Relaxed point defects in IrLi3F6 (R3)

Each is one defect in a periodic cell, named by the atoms that it adds and removes. Nearby atoms may have rearranged, and its site needn't be the most stable one. Unless it was free, the lattice is the bulk crystal's, which may come from another functional.

One interstitial H atom (F48HIr8Li24, charge +1), loosely relaxed in r2SCAN:
81
Lattice="-5.0478 -8.743 0 -10.0956 0 0 -5.0478 -2.9143 -9.1815" pbc="T T T"
Ir -17.647 -7.291 -9.151
Ir -12.623 -7.292 -9.166
Ir -15.11 -2.926 -9.148
Ir -10.022 -2.9 -9.127
F -15.879 -10.123 -8.065
F -13.589 -8.752 -8.14
F -8.513 -8.711 -8.058
F -10.925 -7.521 -8.096
F -15.926 -7.404 -8.086
F -13.311 -5.707 -8.092
F -8.272 -5.729 -8.055
F -5.934 -4.389 -8.077
F -13.354 -3.052 -8.1
F -8.317 -2.992 -8.052
F -10.829 -10.157 -8.039
F -10.662 -4.299 -7.708
Li -17.656 -10.192 -7.364
Li -9.907 -6.244 -7.426
Li -15.062 -5.885 -7.369
Li -12.589 -10.146 -7.344
Li -7.369 -4.341 -6.787
H -10.035 -4.168 -6.758
Li -10.108 -8.851 -6.713
Li -15.159 -8.743 -6.726
Li -12.739 -4.362 -6.661
F -9.178 -10.22 -5.781
F -16.867 -8.822 -5.78
F -11.818 -8.819 -5.783
F -14.39 -7.197 -5.807
F -9.355 -7.199 -5.825
F -11.77 -5.79 -5.77
F -14.376 -4.423 -5.758
F -9.368 -4.269 -5.83
F -14.251 -10.168 -5.746
F -6.716 -5.792 -5.736
F -11.82 -2.879 -5.743
F -6.784 -2.867 -5.738
Li -12.673 -7.283 -4.91
Li -7.591 -7.294 -4.901
Li -5.062 -2.909 -4.842
Li -10.143 -2.749 -4.698
Ir -10.141 -5.787 -4.596
Ir -5.085 -5.82 -4.55
Ir -2.539 -1.457 -4.554
Ir -7.576 -1.449 -4.546
F -13.371 -8.636 -3.481
F -8.36 -8.644 -3.51
F -6.026 -7.264 -3.48
F -11.029 -7.231 -3.546
F -13.449 -5.933 -3.493
F -8.429 -5.917 -3.52
F -10.88 -4.266 -3.489
F -8.532 -2.886 -3.467
F -3.489 -2.884 -3.469
F -5.854 -1.552 -3.471
F -5.834 -4.292 -3.44
F -10.931 -1.526 -3.442
Li -15.134 -8.706 -2.758
Li -10.103 -8.721 -2.78
Li -12.65 -4.374 -2.766
Li -7.597 -4.395 -2.773
Li -7.571 -7.311 -2.155
Li -12.63 -7.279 -2.129
Li -10.103 -2.911 -2.091
Li -5.032 -2.906 -2.117
F -9.372 -7.399 -1.274
F -11.647 -8.73 -1.155
F -14.318 -7.356 -1.186
F -11.838 -5.787 -1.187
F -6.827 -5.808 -1.189
F -4.133 -4.351 -1.159
F -9.186 -4.326 -1.192
F -11.786 -3 -1.192
F -9.31 -1.389 -1.231
F -6.646 -8.708 -1.149
F -6.689 -2.942 -1.092
F -4.201 -1.401 -1.146
Li -7.627 -1.428 -0.439
Li -10.099 -5.817 -0.318
Li -5.062 -5.85 -0.343
Li -2.464 -1.472 -0.348

One interstitial H atom (F48HIr8Li24, charge -1), loosely relaxed in r2SCAN:
81
Lattice="-5.0478 -8.743 0 -10.0956 0 0 -5.0478 -2.9143 -9.1815" pbc="T T T"
Ir -12.615 -7.284 -9.13
Ir -7.535 -7.281 -9.09
Ir -10.082 -2.92 -9.14
F -13.269 -2.844 -8.444
F -6.083 -4.349 -8.173
F -15.874 -10.097 -8.072
F -10.844 -10.115 -8.065
F -13.363 -5.716 -8.111
F -11.027 -4.354 -8.064
F -13.553 -8.711 -8.033
F -8.516 -8.698 -8.023
F -10.898 -7.383 -8.045
F -15.917 -7.336 -7.995
F -8.34 -5.748 -8.024
F -8.437 -3.008 -7.966
Li -17.646 -10.194 -7.359
Li -12.599 -10.207 -7.345
Li -10.099 -5.82 -7.323
Li -15.065 -5.548 -7.167
Li -12.579 -4.295 -6.823
Li -15.132 -8.658 -6.655
Li -10.09 -8.706 -6.708
Li -7.549 -4.414 -6.684
F -14.315 -3.879 -6.534
F -16.883 -8.816 -5.783
F -9.279 -7.204 -5.755
F -11.723 -5.784 -5.761
F -6.811 -2.875 -5.78
F -11.806 -2.805 -5.806
F -14.258 -10.158 -5.728
F -9.218 -10.08 -5.734
F -11.797 -8.821 -5.74
F -6.575 -5.76 -5.658
F -9.283 -4.433 -5.745
F -14.306 -7.285 -5.632
Li -5.002 -2.992 -5.17
H -14.23 -4.829 -5.053
Li -10.114 -2.901 -4.889
Li -12.61 -7.277 -4.819
Li -7.497 -7.265 -4.839
Ir -2.555 -1.455 -4.553
Ir -10.109 -5.826 -4.547
Ir -7.579 -1.482 -4.547
Ir -15.067 -5.865 -4.365
F -11.034 -7.279 -3.484
F -8.409 -5.952 -3.451
F -10.897 -4.305 -3.459
F -8.538 -2.926 -3.477
F -3.473 -2.901 -3.472
F -10.929 -1.627 -3.48
F -5.868 -1.632 -3.483
F -13.365 -8.705 -3.431
F -8.466 -8.749 -3.437
F -6.214 -7.503 -3.416
F -13.347 -6.036 -3.258
F -5.828 -4.366 -3.261
Li -15.158 -8.786 -2.824
Li -10.193 -8.805 -2.766
Li -12.654 -4.38 -2.723
Li -7.597 -4.411 -2.733
Li -5.063 -2.952 -2.175
Li -7.587 -7.366 -2.124
Li -10.117 -2.937 -2.126
Li -12.606 -7.293 -2.044
F -11.607 -8.769 -1.296
F -14.359 -7.322 -1.207
F -9.178 -4.358 -1.163
F -11.79 -3.008 -1.166
F -6.765 -2.974 -1.158
F -9.344 -1.384 -1.25
F -9.267 -7.337 -1.134
F -11.78 -5.791 -1.084
F -6.802 -5.83 -1.116
F -4.098 -4.357 -1.13
F -4.267 -1.459 -1.126
F -6.794 -8.753 -1.044
Li -7.592 -1.426 -0.375
Li -5.054 -5.822 -0.309
Li -2.549 -1.513 -0.257
Li -10.062 -5.824 -0.22
Ir -5.067 -8.726 -0.015

One interstitial H atom (F48HIr8Li24, atomic moments summing to 1 μB), loosely relaxed in r2SCAN:
81
Lattice="-5.0478 -8.743 0 -10.0956 0 0 -5.0478 -2.9143 -9.1815" pbc="T T T"
Ir -12.603 -7.285 -9.137
Ir -7.538 -7.271 -9.097
Ir -10.08 -2.907 -9.139
F -13.282 -2.879 -8.386
F -15.879 -10.079 -8.089
F -10.846 -10.11 -8.058
F -13.338 -5.708 -8.113
F -11.007 -4.366 -8.072
F -6.079 -4.319 -8.147
F -13.564 -8.674 -8.01
F -8.51 -8.69 -8.035
F -10.89 -7.378 -8.05
F -15.924 -7.297 -7.988
F -8.308 -5.742 -8.003
F -8.443 -2.993 -7.962
Li -17.647 -10.187 -7.37
Li -12.612 -10.181 -7.357
Li -10.071 -5.827 -7.329
Li -15.045 -5.552 -7.349
Li -12.528 -4.287 -6.835
Li -15.163 -8.701 -6.693
Li -10.084 -8.698 -6.73
Li -7.577 -4.374 -6.707
F -14.285 -3.973 -6.415
F -9.176 -10.072 -5.793
F -16.864 -8.81 -5.758
F -11.797 -8.849 -5.762
F -9.296 -7.207 -5.755
F -11.784 -2.804 -5.817
F -14.258 -10.141 -5.721
F -11.754 -5.778 -5.727
F -9.267 -4.443 -5.734
F -6.801 -2.909 -5.74
F -14.351 -7.226 -5.575
F -6.549 -5.819 -5.577
Li -4.992 -2.863 -5.184
H -14.322 -4.801 -5.134
Li -12.538 -7.341 -4.867
Li -10.103 -2.904 -4.886
Li -7.581 -7.358 -4.756
Ir -2.545 -1.467 -4.565
Ir -10.113 -5.826 -4.541
Ir -7.579 -1.489 -4.543
Ir -5.003 -5.869 -4.355
F -8.469 -8.759 -3.458
F -13.376 -8.684 -3.462
F -11.082 -7.265 -3.483
F -8.406 -5.961 -3.465
F -10.891 -4.303 -3.454
F -8.529 -2.921 -3.465
F -3.493 -2.945 -3.526
F -5.85 -1.66 -3.502
F -10.938 -1.65 -3.472
F -6.206 -7.531 -3.376
F -13.451 -5.996 -3.296
F -5.832 -4.458 -3.287
Li -15.162 -8.839 -2.792
Li -10.199 -8.799 -2.773
Li -7.661 -4.419 -2.68
Li -12.605 -4.331 -2.678
Li -7.588 -7.375 -2.087
Li -10.109 -2.927 -2.125
Li -5.033 -2.912 -2.146
Li -12.6 -7.312 -2.04
F -11.604 -8.768 -1.287
F -14.337 -7.317 -1.196
F -9.17 -4.353 -1.166
F -11.789 -2.992 -1.169
F -6.746 -3.001 -1.194
F -9.337 -1.37 -1.246
F -9.274 -7.327 -1.142
F -11.805 -5.762 -1.132
F -6.794 -5.823 -1.123
F -4.091 -4.357 -1.149
F -4.262 -1.447 -1.12
F -6.785 -8.745 -1.031
Li -7.571 -1.431 -0.387
Li -5.044 -5.82 -0.279
Li -2.55 -1.497 -0.253
Li -10.075 -5.816 -0.25
Ir -5.059 -8.712 -0.007
